Relaxed structures from a DFT study of one HCl molecule in densified amorphous SiO2

They can include metastable forms, forms that only their symmetry keeps from distorting, and reference structures, such as a clean host or a free molecule. Many lattices were held, and may come from another functional. Learned potentials proposed many of the starting structures, and made any amorphous part.

A cell of the film with one added HCl (1 Cl, 1 H, 80 O and 40 Si atoms), relaxed in r2SCAN+rVV10:
122
Lattice="11.6575 -0.2439 0.1905 -0.2482 11.7845 -0.1265 0.1936 -0.1264 11.6049" pbc="T T T"
O 1.212 5.674 0.225
O 7.492 7.859 0.247
O 2.885 9.902 0.193
Si 7.102 6.266 0.311
Si 1.698 10.973 0.27
O 4.467 2.843 0.362
Si 10.815 9.18 0.408
O 5.592 0.564 0.745
O 5.361 9.276 0.681
O 3.502 7.488 0.76
Si 4.222 6.067 0.949
Si 9.732 4.957 1.039
O 8.148 5.221 0.971
O -0.051 8.217 0.95
Si 3.847 9.014 1.121
O 10.25 3.448 1.335
O 5.798 6.185 1.294
H 8.925 11.492 1.342
Si 5.035 1.88 1.521
O 9.865 9.88 1.538
Si 1.607 5.395 1.781
O 1.487 11.211 1.839
Cl 8.672 0.83 1.872
O 0.198 1.503 1.876
O 3.22 5.286 1.973
O 1.02 3.955 2.189
O 10.21 5.981 2.208
O 6.222 2.62 2.344
Si 11.358 2.783 2.324
Si 11.273 7.163 2.505
O 3.864 1.559 2.599
O 0.973 6.596 2.7
O 3.679 9.26 2.717
Si 0.813 0.369 2.878
Si 10.053 9.818 3.18
O 10.627 8.308 3.489
O 11.097 10.972 3.626
O 10.699 2.755 3.768
Si 6.535 3.286 3.787
O 8.137 3.507 3.935
O 5.68 4.65 3.891
O 4.496 7.082 3.941
O 8.656 10.239 3.872
O 1.755 0.935 4.054
Si 3.287 1.448 4.12
Si 3.656 8.466 4.128
O 2.095 8.174 4.523
Si 9.353 2.675 4.621
O 8.972 1.132 4.831
Si 5.007 5.803 4.806
O 3.224 2.847 4.913
Si 8.202 11.409 4.926
O 6.583 11.51 4.943
O 4.275 0.473 4.971
O 6.131 2.301 5.011
O 4.38 9.331 5.302
O 0.995 4.136 5.485
O 3.658 5.248 5.538
Si 5.748 0.832 5.569
Si 2.604 4.029 5.811
O 6.214 6.323 5.766
Si 1.246 8.068 5.896
O 9.856 3.376 5.974
O 11.334 7.372 6.037
O 8.902 6.169 6.211
O 8.883 10.948 6.308
Si 11.316 3.673 6.622
O 1.48 9.526 6.592
Si 7.396 6.234 6.862
O 1.946 6.974 6.88
Si 4.786 9.33 6.865
Si 10.322 6.455 6.958
O 5.744 0.883 7.191
O 6.351 9.634 7.159
O 11.086 5.092 7.345
O 2.62 3.762 7.411
O 4.401 7.863 7.467
O 11.541 2.433 7.618
O 4.098 10.556 7.681
O 7.027 4.969 7.798
O 7.492 7.511 7.814
Si 9.086 11.3 7.858
Si 3.003 7.298 8.079
Si 1.423 9.674 8.214
O 10.874 -0.055 8.315
Si 5.008 0.134 8.427
O 8.468 0.843 8.402
O 9.982 7.11 8.411
Si 7.24 8.983 8.355
O 8.535 9.949 8.604
O 1.719 11.117 8.748
O 11.555 9.085 8.757
Si 11.387 1.413 8.853
Si 2.461 4.431 8.865
O 3.185 5.905 8.861
O 2.415 8.572 8.898
O 3.813 1.085 8.96
Si 7.07 4.413 9.306
O 1.162 1.665 9.38
O 8.34 3.422 9.361
O 0.944 4.615 9.41
Si 10.892 7.846 9.504
Si 2.397 0.677 9.615
Si 8.693 1.882 9.65
O 5.768 3.503 9.644
O 5.96 -0.176 9.71
O 0.411 7.112 9.849
O 6.453 8.771 9.759
O 3.152 3.424 9.917
O 10.286 1.874 9.959
O 7.133 5.626 10.382
Si 0.431 5.656 10.537
Si 4.539 3.659 10.681
O 10.12 8.463 10.799
O 7.757 1.354 10.851
Si 6.779 0.09 11.105
O 4.442 5.191 11.145
O 2.572 0.395 11.202
O 10.554 5.179 11.191
Si 6.827 9.023 11.318
O 0.475 10.317 11.262
O 7.426 10.544 11.335

A cell of the film with one added HCl (1 Cl, 1 H, 80 O and 40 Si atoms), relaxed in r2SCAN+rVV10:
122
Lattice="11.6575 -0.2439 0.1905 -0.2482 11.7845 -0.1265 0.1936 -0.1264 11.6049" pbc="T T T"
Si 1.57 10.876 0.121
O 1.303 5.886 0.168
O 7.213 7.965 0.215
Si 7.005 6.359 0.345
Si 10.545 9.208 0.3
O 5.013 9.511 0.325
O 4.561 2.733 0.375
O 3.587 7.427 0.584
O 2.358 9.608 0.688
O 5.721 0.544 0.916
O 8.164 5.511 1.039
Si 4.233 6.019 0.968
O 11.342 7.971 0.973
Si 9.71 5.165 1.093
Si 3.735 8.927 1.116
O 1.856 0.186 1.417
O 10.021 3.609 1.377
O 5.776 6.166 1.396
O 9.547 9.805 1.429
Si 5.199 1.915 1.602
Si 1.597 5.623 1.743
O 11.613 1.587 1.923
O 3.184 5.386 2.036
O 0.876 4.249 2.132
O 6.433 2.672 2.349
Si 11.22 3.079 2.322
O 10.253 6.059 2.339
Si 0.811 0.709 2.518
Si 11.247 7.331 2.454
O 1.034 6.907 2.575
O 4.053 1.727 2.716
O 3.935 8.981 2.721
Si 10.03 9.974 2.982
O 11.125 11.157 3.073
O 10.716 8.536 3.418
O 1.692 1.332 3.741
O 10.686 3.093 3.82
Si 6.594 3.293 3.845
O 5.665 4.594 3.931
O 8.758 10.336 3.899
Cl 1.743 10.377 4.034
Si 3.256 1.581 4.11
O 4.864 7.064 4.109
O 8.134 3.644 4.204
Si 3.838 8.299 4.183
O 8.941 1.18 4.378
O 2.401 7.664 4.619
Si 9.383 2.71 4.652
H 2.782 10.796 4.691
O 6.544 11.522 4.779
Si 8.172 11.538 4.811
Si 5.1 5.711 4.94
O 4.168 0.49 4.988
O 6.093 2.258 4.984
O 3.233 2.845 5.085
O 4.337 9.349 5.347
Si 5.707 0.791 5.514
O 1.003 4.109 5.636
O 3.672 5.255 5.573
O 11.485 6.822 5.704
Si 1.325 7.634 5.81
Si 2.621 4.06 5.934
O 6.26 6.061 6.01
O 9.95 2.962 6.14
O 8.938 6.072 6.176
O 8.751 11.384 6.297
O 1.199 9.116 6.444
Si 11.35 3.525 6.772
Si 10.406 6.304 6.827
Si 4.888 9.226 6.871
O 6.499 9.338 6.928
Si 7.522 6.077 6.993
O 1.934 6.728 7.019
O 5.871 0.787 7.13
O 4.411 7.766 7.426
O 2.706 3.841 7.528
O 10.934 4.923 7.466
O 0.094 2.648 7.652
O 4.422 10.446 7.833
O 7.334 4.786 7.94
Si 1.403 9.648 7.946
O 1.83 11.184 7.87
Si 9.035 11.419 7.87
O 7.644 7.348 7.978
Si 3.024 7.26 8.117
O 10.26 7.34 8.063
O 10.844 -0.035 8.309
Si 7.334 8.893 8.255
Si 5.182 0.136 8.448
O 8.562 9.953 8.427
O 8.485 0.888 8.68
O 2.441 8.653 8.731
O 0.01 9.573 8.726
O 3.884 1.044 8.798
Si 11.481 1.312 8.988
Si 2.509 4.472 8.991
O 3.231 5.959 9.046
Si 2.49 0.365 9.228
Si 10.941 7.976 9.369
O 1.244 1.328 9.514
Si 7.174 4.337 9.47
O 0.977 4.662 9.492
O 6.421 8.887 9.596
O 5.841 3.426 9.68
O 0.4 7.189 9.738
O 6.068 0.064 9.805
O 8.458 3.412 9.773
Si 8.841 1.862 9.951
O 3.185 3.382 9.972
O 10.447 1.81 10.135
O 2.542 11.286 10.43
O 7.08 5.623 10.451
Si 0.455 5.79 10.536
O 9.984 8.48 10.594
Si 4.595 3.557 10.708
Si 6.869 0.13 11.236
O 7.987 1.299 11.2
O 4.513 5.063 11.224
Si 6.62 9.108 11.191
O 10.604 5.335 11.269
O 0.218 10.421 11.356
O 7.404 10.515 11.352

A cell of the film with one added HCl (1 Cl, 1 H, 80 O and 40 Si atoms), relaxed in r2SCAN+rVV10:
122
Lattice="11.6575 -0.2439 0.1905 -0.2482 11.7845 -0.1265 0.1936 -0.1264 11.6049" pbc="T T T"
Si 1.511 10.961 0.128
O 1.219 5.828 0.165
O 7.196 7.981 0.246
Si 6.956 6.369 0.342
O 4.454 2.922 0.444
Si 10.558 9.144 0.382
O 4.989 9.459 0.368
O 2.361 9.75 0.723
O 5.59 0.656 0.89
O 3.44 7.488 0.924
Si 9.618 5.034 1.039
O 8.064 5.382 0.958
Si 4.147 6.06 1.018
O 11.376 7.913 1.054
Si 3.693 9.037 1.218
O 9.988 3.476 1.325
O 1.715 0.327 1.372
O 5.71 6.18 1.38
O 9.571 9.737 1.523
Si 5.071 2.008 1.622
Si 1.53 5.444 1.715
O 0.873 4.002 1.996
O 3.125 5.244 1.988
O 10.135 5.953 2.27
O 11.383 1.424 2.43
O 6.31 2.73 2.396
Si 11.125 3.004 2.393
Si 11.181 7.166 2.482
O 0.908 6.63 2.646
Si 0.794 0.538 2.676
O 3.939 1.731 2.735
O 3.891 9.294 2.813
Si 10.076 9.818 3.076
H 6.684 8.482 3.243
O 11.382 10.764 3.167
Cl 7.593 7.633 3.547
O 10.626 8.323 3.488
O 10.554 3.431 3.823
O 1.776 0.87 3.916
Si 6.47 3.386 3.874
O 5.531 4.689 3.92
O 8.884 10.443 3.96
O 4.49 7.13 4.122
Si 3.267 1.439 4.179
O 8.009 3.755 4.212
Si 3.641 8.505 4.206
O 8.99 1.313 4.341
O 2.063 8.168 4.418
Si 9.298 2.876 4.646
O 6.891 -0.145 4.932
Si 8.519 -0.117 4.947
Si 4.911 5.788 4.922
O 4.267 0.448 5.008
O 6.031 2.355 5.046
O 3.091 2.75 5.087
O 4.195 9.414 5.435
O 3.525 5.215 5.545
Si 5.754 0.847 5.551
O 0.897 4.087 5.613
O 11.315 6.977 5.735
Si 1.118 7.917 5.707
Si 2.51 3.997 5.908
O 6.085 6.17 5.976
O 9.835 3.06 6.151
O 8.813 6.1 6.197
O 9.085 -0.249 6.439
O 0.947 9.384 6.366
Si 11.25 3.581 6.774
Si 10.279 6.372 6.849
O 1.917 6.981 6.773
Si 4.786 9.327 6.938
Si 7.362 6.157 6.957
O 6.394 9.497 6.971
O 5.865 0.827 7.172
O 10.892 5.005 7.44
O 2.594 3.818 7.509
O 4.372 7.859 7.519
O 11.621 2.458 7.851
O 7.145 4.874 7.912
O 7.514 7.445 7.909
Si 1.221 9.788 7.906
O 4.297 10.539 7.894
O 1.676 11.315 7.91
Si 9.015 11.494 7.902
Si 2.9 7.373 8.011
O 10.122 7.343 8.139
Si 7.263 8.986 8.251
O 10.804 0.022 8.428
O 8.516 10.017 8.402
Si 5.109 0.216 8.471
O 2.278 8.754 8.609
O 8.431 0.944 8.7
O 3.814 1.139 8.8
Si 2.402 4.514 8.941
O 3.031 6.037 8.904
O 11.525 9.356 8.928
Si 11.409 1.41 9.046
Si 2.412 0.48 9.247
Si 7.068 4.419 9.448
Si 10.861 7.981 9.413
O 0.872 4.662 9.455
O 1.187 1.473 9.562
O 6.419 8.954 9.634
O 5.749 3.513 9.732
O 8.355 3.482 9.712
O 5.997 0.118 9.824
O 0.338 7.191 9.756
Si 8.754 1.944 9.956
O 3.113 3.497 9.972
O 10.359 1.921 10.175
O 7.005 5.717 10.416
O 2.466 11.383 10.435
Si 0.372 5.77 10.528
Si 4.498 3.71 10.74
O 9.954 8.441 10.69
O 7.895 1.384 11.206
O 4.39 5.256 11.175
O 10.521 5.27 11.234
Si 6.607 9.14 11.231
Si 6.784 0.205 11.255
O 0.193 10.373 11.379
O 7.315 10.589 11.423

A cell of the film with one added HCl (1 Cl, 1 H, 80 O and 40 Si atoms), relaxed in r2SCAN+rVV10:
122
Lattice="11.7493 -0.0662 -0.1625 -0.0661 11.8733 -0.0341 -0.1629 -0.0379 11.2884" pbc="T T T"
O 8.087 5.312 -0.09
O 3.123 7.369 0
Si 1.957 6.291 0.258
O 0.591 7.168 0.411
O 2.384 9.923 0.411
Si 9.56 4.995 0.524
Si 3.509 8.789 0.618
Si 10.332 10.559 0.631
O 0.11 11.118 0.642
O 6.988 7.552 0.684
O 10.347 8.944 0.833
O 6.118 1.701 0.858
H 4.754 4.376 0.884
O 2.14 1.286 1.13
Si 11.13 7.574 1.225
O 6.175 11.029 1.203
O 10.126 6.31 1.274
O 9.324 3.811 1.575
O 2.216 5.333 1.551
O 9.816 11.465 1.88
Si 5.949 0.545 2.026
O 3.642 8.459 2.218
Si 6.929 7.539 2.287
O 11.637 1.62 2.42
O 4.46 0.826 2.602
Si 1.498 1.631 2.558
O 4.441 4.276 2.557
Si 2.818 4.513 2.811
O 6.267 6.163 2.835
O 0.053 7.969 2.817
O 6.079 8.846 2.752
Si 10.354 0.765 2.947
O 8.412 7.744 2.91
O 2.096 3.076 3.005
Si 8.769 3.387 3.022
O 9.112 1.803 3.141
O 7.152 3.69 3.107
Si 5.86 4.673 3.317
O 6.794 0.334 3.409
O 2.002 0.359 3.433
Si 4.593 9 3.412
Si 3.575 0.123 3.757
O 3.981 10.456 3.762
O 8.384 10.199 3.948
O 9.625 4.234 4.125
O 2.535 5.402 4.136
Si 8.667 8.634 4.244
O 10.823 0.151 4.385
Si -0.022 8.27 4.386
Si 7.294 11.238 4.545
O 10.197 8.442 4.71
O 5.351 4.59 4.84
O 4.842 8.219 4.832
O 0.966 9.509 4.788
O 0.544 6.977 5.149
O 3.678 0.873 5.194
O 0.415 4.435 5.319
Si 1.46 5.663 5.321
O 7.553 8.134 5.326
Si 10.618 3.971 5.388
O 6.195 10.36 5.389
O 8.065 0.272 5.681
O 10.611 2.404 5.658
Si 6.105 8.767 5.745
Si 11.199 0.919 5.776
O 1.049 1.087 6.199
O 7.533 4.51 6.156
Si 5.921 4.483 6.33
Si 1.632 9.612 6.272
Si 2.612 0.662 6.415
O 2.679 8.412 6.533
O 2.471 10.938 6.59
O 10.059 4.767 6.685
O 2.262 5.861 6.716
O 10.314 0.284 6.995
Si 8.697 0.535 7.123
O 5.286 3.204 7.092
O 5.609 5.816 7.146
Si 8.581 5.068 7.253
O 5.884 8.419 7.308
O 0.374 9.465 7.289
O 8.157 2.033 7.423
O 3.284 1.457 7.638
O 8.472 6.651 7.574
Si 2.618 7.183 7.588
Si 5.495 7.066 8.133
Si 4.153 2.725 8.158
O 3.1 3.962 8.33
O 8.793 9.224 8.34
O 8.049 11.59 8.359
O 3.936 7.114 8.49
O 10.755 7.54 8.466
O 8.197 4.303 8.643
Si 9.175 7.683 8.598
Si 0.282 8.565 8.631
O 1.498 7.529 8.685
Si 8.296 2.699 8.881
O 0.385 3.633 8.943
O 9.805 2.345 9.291
Si 1.919 3.947 9.429
Si 8.313 10.374 9.378
O 4.867 2.344 9.55
O 6.337 6.838 9.479
Si 11.028 3.146 9.914
O 0.33 9.577 9.871
O 7.343 2.083 10.016
O 1.604 0.09 10.137
O 8.764 7.391 10.129
O 5.482 -0.012 10.195
O 6.993 9.857 10.165
O 2.372 2.676 10.331
O 1.775 5.296 10.265
Si 5.893 1.543 10.494
O 9.347 10.81 10.55
O 10.484 4.447 10.717
Si 7.395 6.724 10.691
Si 1.468 1.504 10.936
Si 1.057 10.604 10.866
O -0.028 2.113 11.038
Cl 4.89 4.899 11.034
Si 5.745 10.487 10.972
O 4.628 9.334 11.102

A cell of the film with one added HCl (1 Cl, 1 H, 80 O and 40 Si atoms), relaxed in r2SCAN+rVV10:
122
Lattice="11.7493 -0.0662 -0.1625 -0.0661 11.8733 -0.0341 -0.1629 -0.0379 11.2884" pbc="T T T"
O 8.019 5.247 -0.08
O 3.222 7.387 0.084
Si 2.036 6.295 0.215
O 4.815 9.506 0.175
O 0.632 7.124 0.306
O 2.31 9.887 0.423
Si 9.529 4.978 0.491
O 0.094 11.173 0.546
Si 10.355 10.554 0.647
O 6.8 7.425 0.665
Si 3.473 8.828 0.754
O 10.436 8.934 0.781
O 6.205 1.81 0.97
O 2.16 1.261 1.119
Si 11.174 7.531 1.131
O 10.108 6.322 1.172
O 6.407 11.145 1.29
O 2.213 5.3 1.484
O 9.354 3.797 1.554
O 9.911 11.408 1.962
Si 6.043 0.622 2.12
Si 6.84 7.508 2.27
O 11.68 1.609 2.428
O 3.486 8.499 2.364
O 4.472 4.307 2.47
O 4.51 0.829 2.615
Si 1.541 1.627 2.553
Si 2.867 4.506 2.738
O 0.099 7.852 2.732
O 5.98 8.809 2.736
O 8.351 7.793 2.78
O 6.281 6.139 2.925
Si 10.413 0.756 2.99
O 2.147 3.07 2.97
Si 8.789 3.369 2.998
O 9.155 1.787 3.132
O 7.175 3.66 3.069
Si 5.857 4.616 3.286
O 2.051 0.371 3.447
Si 4.542 9.004 3.486
O 6.795 0.398 3.559
Si 3.624 0.161 3.794
O 4.038 10.498 3.85
O 8.358 10.194 3.93
O 9.628 4.241 4.092
O 2.542 5.397 4.061
Si 8.638 8.616 4.149
Si -0.045 8.198 4.287
O 10.892 0.213 4.457
O 10.167 8.371 4.571
Si 7.318 11.226 4.62
O 0.882 9.477 4.679
O 5.353 4.418 4.809
O 4.84 8.221 4.891
O 0.519 6.933 5.096
O 3.699 0.958 5.216
Si 1.466 5.636 5.245
O 7.558 8.079 5.248
O 0.42 4.405 5.272
Si 10.611 4.009 5.367
O 6.248 10.322 5.48
O 10.55 2.457 5.716
O 8.158 0.202 5.751
Si 11.225 1.01 5.845
Si 6.146 8.715 5.769
O 7.525 4.507 6.158
Si 1.522 9.617 6.166
O 1.073 1.291 6.277
Si 5.913 4.384 6.307
Si 2.601 0.718 6.405
O 2.583 8.427 6.428
O 2.291 11.001 6.38
O 10.057 4.862 6.631
O 2.269 5.847 6.639
O 10.372 0.345 7.075
O 5.338 3.094 7.111
O 5.499 5.701 7.108
Si 8.745 0.543 7.191
Si 8.578 5.097 7.231
O 0.284 9.445 7.209
O 5.98 8.275 7.316
O 8.143 2.029 7.445
Si 2.561 7.198 7.487
O 8.421 6.672 7.573
O 3.371 1.331 7.714
Si 5.443 6.949 8.102
Si 4.204 2.668 8.197
O 3.112 3.88 8.262
O 3.881 7.147 8.391
O 8.718 9.246 8.387
O 8.077 11.631 8.437
O 10.679 7.582 8.534
O 8.242 4.322 8.629
O 1.419 7.497 8.578
Si 9.093 7.701 8.623
Si 0.232 8.571 8.574
Cl 3.791 10.113 8.705
H 3.589 11.383 8.779
Si 8.319 2.72 8.887
O 0.411 3.699 8.959
O 9.838 2.348 9.257
Si 1.966 3.952 9.399
Si 8.255 10.389 9.441
O 6.183 6.616 9.497
O 4.907 2.462 9.649
O 0.352 9.609 9.787
Si 11.045 3.162 9.899
O 1.644 0.108 10.115
O 7.381 2.151 10.064
O 8.604 7.378 10.126
O 1.994 5.334 10.194
O 6.905 9.893 10.194
O 2.387 2.688 10.326
O 5.482 0.097 10.365
Si 5.939 1.647 10.61
O 9.267 10.801 10.637
O 10.452 4.452 10.676
Si 7.278 6.636 10.682
Si 1.061 10.611 10.814
Si 1.485 1.513 10.934
O -0.006 2.136 11.027
Si 5.768 10.573 11.117

A cell of the film with one added HCl (1 Cl, 1 H, 80 O and 40 Si atoms), relaxed in r2SCAN+rVV10:
122
Lattice="11.7493 -0.0662 -0.1625 -0.0661 11.8733 -0.0341 -0.1629 -0.0379 11.2884" pbc="T T T"
O 8.045 5.256 -0.077
O 4.794 9.468 -0.034
O 3.247 7.337 0.063
Si 2.025 6.295 0.247
O 0.655 7.175 0.324
O 2.329 9.853 0.329
Si 9.56 4.994 0.485
O 0.13 11.158 0.586
O 6.737 7.392 0.652
Si 3.494 8.803 0.668
Si 10.378 10.565 0.665
O 10.433 8.948 0.822
O 6.202 1.776 0.974
O 2.182 1.277 1.103
O 10.154 6.326 1.175
Si 11.197 7.557 1.156
O 6.301 11.096 1.302
O 2.202 5.327 1.537
O 9.382 3.819 1.554
O 9.903 11.451 1.942
Si 6.035 0.601 2.137
Si 6.837 7.493 2.255
O 3.53 8.531 2.283
O 11.698 1.626 2.405
Si 1.559 1.63 2.541
O 4.48 4.312 2.464
O 4.535 0.839 2.705
O 8.367 7.771 2.715
O 0.153 7.899 2.74
O 5.999 8.809 2.718
Si 2.879 4.506 2.763
O 6.28 6.142 2.943
Si 10.421 0.792 2.968
O 2.165 3.066 2.978
Si 8.809 3.407 2.998
O 9.174 1.828 3.132
O 7.19 3.678 3.058
Si 5.863 4.615 3.287
O 2.054 0.364 3.428
O 6.876 0.359 3.515
Si 4.55 8.996 3.455
Si 3.607 0.135 3.834
O 8.442 10.148 3.898
O 4.005 10.465 3.86
O 9.638 4.295 4.09
O 2.58 5.371 4.11
Si 8.675 8.56 4.101
Si 0 8.226 4.297
O 10.88 0.229 4.429
O 10.193 8.306 4.549
Si 7.376 11.165 4.566
O 0.885 9.527 4.73
O 5.354 4.388 4.804
O 4.829 8.153 4.835
O 0.601 6.975 5.092
O 7.585 7.99 5.174
O 3.651 0.868 5.282
O 0.425 4.456 5.324
Si 1.504 5.659 5.282
O 6.28 10.21 5.31
Si 10.611 4.045 5.373
O 10.529 2.484 5.673
Si 6.168 8.622 5.684
O 8.143 0.117 5.762
Si 11.218 1.043 5.804
O 1.056 1.346 6.203
O 7.5 4.536 6.172
Si 1.469 9.647 6.247
Si 5.89 4.384 6.311
Si 2.548 0.737 6.479
O 2.599 8.522 6.518
O 2.145 11.043 6.627
O 10.039 4.864 6.652
O 2.3 5.914 6.673
O 10.386 0.367 7.036
O 5.325 3.1 7.128
O 5.424 5.692 7.099
Si 8.758 0.532 7.17
O 6.028 8.216 7.241
O 0.189 9.342 7.207
Si 8.562 5.093 7.253
O 8.142 2.015 7.417
Si 2.584 7.26 7.536
O 8.418 6.665 7.614
Cl 5.105 11.103 7.579
O 3.232 1.494 7.736
Si 5.448 6.948 8.085
Si 4.174 2.731 8.218
O 3.152 4.001 8.331
O 3.912 7.231 8.427
O 8.758 9.243 8.399
O 8.166 11.651 8.46
O 8.212 4.294 8.634
O 1.441 7.524 8.64
O 10.677 7.513 8.625
Si 0.199 8.535 8.611
Si 9.092 7.691 8.662
H 4.812 11.551 8.757
Si 8.305 2.689 8.872
O 0.408 3.682 8.931
O 9.826 2.341 9.255
Si 1.949 3.969 9.406
Si 8.309 10.4 9.444
O 6.201 6.588 9.468
O 4.896 2.466 9.66
O 0.302 9.64 9.769
Si 11.043 3.154 9.881
O 7.364 2.1 10.045
O 1.642 0.103 10.104
O 1.901 5.319 10.244
O 8.573 7.417 10.164
O 6.943 9.949 10.198
O 2.384 2.69 10.305
O 5.406 0.092 10.394
Si 5.916 1.645 10.614
O 9.317 10.802 10.64
O 10.465 4.454 10.659
Si 7.262 6.625 10.681
Si 1.051 10.613 10.796
Si 1.492 1.51 10.916
O -0.004 2.127 11.008
Si 5.76 10.557 11.103

A cell of the film with one added HCl (1 Cl, 1 H, 80 O and 40 Si atoms), relaxed in r2SCAN+rVV10:
122
Lattice="11.7493 -0.0662 -0.1625 -0.0661 11.8733 -0.0341 -0.1629 -0.0379 11.2884" pbc="T T T"
O 8.076 5.236 -0.099
H 10.435 1.372 0.09
O 3.254 7.347 0.054
Si 2.079 6.251 0.208
O 0.681 7.076 0.32
Cl 9.156 1.374 0.368
O 2.207 9.815 0.398
Si 9.557 4.963 0.542
O 0.027 11.216 0.47
O 6.874 7.421 0.636
Si 3.449 8.822 0.66
Si 10.365 10.474 0.721
O 6.214 1.782 0.871
O 10.575 8.888 0.909
O 2.101 1.312 1.041
O 10.156 6.311 1.184
Si 11.27 7.467 1.197
O 6.242 11.113 1.198
O 2.257 5.26 1.475
O 9.363 3.891 1.699
Si 6.033 0.618 2.05
O 10.026 11.258 2.112
Si 6.887 7.471 2.245
O 3.544 8.542 2.27
O 11.678 1.576 2.397
Si 1.54 1.622 2.511
O 4.486 4.266 2.48
O 4.534 0.906 2.605
Si 2.883 4.481 2.749
O 6.03 8.787 2.672
O 0.216 7.723 2.801
O 8.389 7.731 2.796
O 6.308 6.097 2.877
Si 10.447 0.715 3.041
O 2.146 3.051 2.971
Si 8.812 3.354 3.104
O 7.182 3.608 3.143
O 9.216 1.777 3.268
Si 5.869 4.59 3.295
O 2.082 0.355 3.369
Si 4.593 9.022 3.407
O 6.847 0.357 3.457
Si 3.649 0.175 3.749
O 4.093 10.521 3.758
O 8.364 10.156 3.878
O 2.536 5.392 4.058
Si 8.673 8.594 4.139
O 9.645 4.221 4.201
Si 0.024 8.19 4.324
O 10.976 0.208 4.499
O 10.22 8.393 4.546
Si 7.343 11.205 4.563
O 0.989 9.463 4.689
O 5.316 4.447 4.81
O 4.858 8.232 4.817
O 3.708 0.925 5.19
O 0.563 6.959 5.205
O 7.575 8.09 5.244
O 0.457 4.429 5.342
Si 1.509 5.65 5.284
Si 10.657 4.003 5.447
O 6.24 10.331 5.408
O 8.21 0.102 5.737
Si 6.146 8.729 5.726
O 10.655 2.453 5.801
Si 11.294 0.989 5.891
O 7.517 4.574 6.068
Si 1.622 9.611 6.185
O 1.141 1.209 6.324
Si 5.911 4.445 6.294
Si 2.683 0.678 6.439
O 2.686 8.441 6.497
O 2.442 10.952 6.492
O 2.356 5.866 6.649
O 10.06 4.861 6.689
O 10.409 0.323 7.093
O 5.374 3.171 7.149
O 5.513 5.778 7.075
Si 8.78 0.518 7.171
Si 8.55 5.142 7.171
O 0.346 9.451 7.183
O 8.132 2.004 7.311
O 5.937 8.341 7.286
O 8.395 6.712 7.514
Si 2.617 7.2 7.532
O 3.449 1.359 7.689
Si 5.469 7.002 8.102
Si 4.195 2.719 8.181
O 3.071 3.902 8.189
O 8.687 9.247 8.338
O 10.677 7.574 8.408
O 8.114 4.362 8.534
O 3.916 7.159 8.466
Si 0.235 8.556 8.527
O 8.19 11.668 8.495
O 1.435 7.496 8.585
Si 9.099 7.713 8.566
Si 8.231 2.759 8.732
O 0.372 3.786 8.89
O 9.779 2.482 9.082
Si 1.935 3.965 9.329
Si 8.257 10.361 9.438
O 6.254 6.65 9.467
O 4.777 2.556 9.689
O 7.204 2.195 9.812
Si 11.004 3.196 9.79
O 0.284 9.581 9.756
O 1.655 0.038 10.073
O 8.675 7.367 10.086
O 6.834 9.936 10.09
O 5.383 0.122 10.236
O 2.297 2.66 10.21
O 2.015 5.307 10.179
Si 5.85 1.666 10.513
O 10.475 4.386 10.742
Si 7.348 6.629 10.653
O 9.235 10.515 10.71
Si 1.453 1.464 10.831
O -0.076 2.041 10.816
Si 0.997 10.581 10.779
Si 5.673 10.606 10.984
O 4.52 9.502 11.187
